Relaxed crystal structures

AgInS2 (P3m1), relaxed in r2SCAN:
{"group": "P3m1", "cell": {"a": 3.809, "c": 6.9}, "sites": [["In", "1a", 0, 0, 0], ["S", "1b", "1/3", "2/3", 0.2285], ["S", "1c", "2/3", "1/3", 0.8042], ["Ag", "1c", "2/3", "1/3", 0.4516]]}

AgInS2 (I41/amd), relaxed in r2SCAN:
{"group": "I4_1/amd", "origin": 2, "cell": {"a": 5.396, "c": 11.044}, "sites": [["Ag", "4a", 0, 0.75, 0.125], ["In", "4b", 0, 0.25, 0.375], ["S", "8e", 0, 0.25, 0.143]]}

AgInS2 (P63mc), relaxed in r2SCAN:
{"group": "P6_3mc", "cell": {"a": 3.809, "c": 13.8}, "sites": [["In", "2b", "1/3", "2/3", 0], ["S", "2b", "1/3", "2/3", 0.6142], ["S", "2a", 0, 0, 0.4022], ["Ag", "2a", 0, 0, 0.226]]}

AgInS2 (Pnma), relaxed in r2SCAN:
{"group": "Pnma", "cell": {"a": 13.035, "b": 3.848, "c": 6.734}, "sites": [["Ag", "4c", 0.0809, 0.25, 0.0542], ["In", "4c", 0.3616, 0.25, 0.0252], ["S", "4c", 0.0373, 0.25, 0.7045], ["S", "4c", 0.216, 0.25, 0.3087]]}

AgInS2 (P21/m), relaxed in r2SCAN:
{"group": "P2_1/m", "cell": {"a": 6.724, "b": 3.781, "c": 7.154, "beta": 88.01}, "sites": [["In", "2e", 0.7465, 0.25, 0.0078], ["S", "2e", 0.3976, 0.25, 0.1964], ["S", "2e", 0.0865, 0.25, 0.7977], ["Ag", "2e", 0.1802, 0.25, 0.4731]]}

AgInS2 (R-3m), relaxed in HSEsol:
{"group": "R-3m", "cell": {"a": 3.741, "c": 19.075}, "sites": [["Ag", "3a", 0, 0, 0], ["In", "3b", 0, 0, 0.5], ["S", "6c", 0, 0, 0.2441]]}
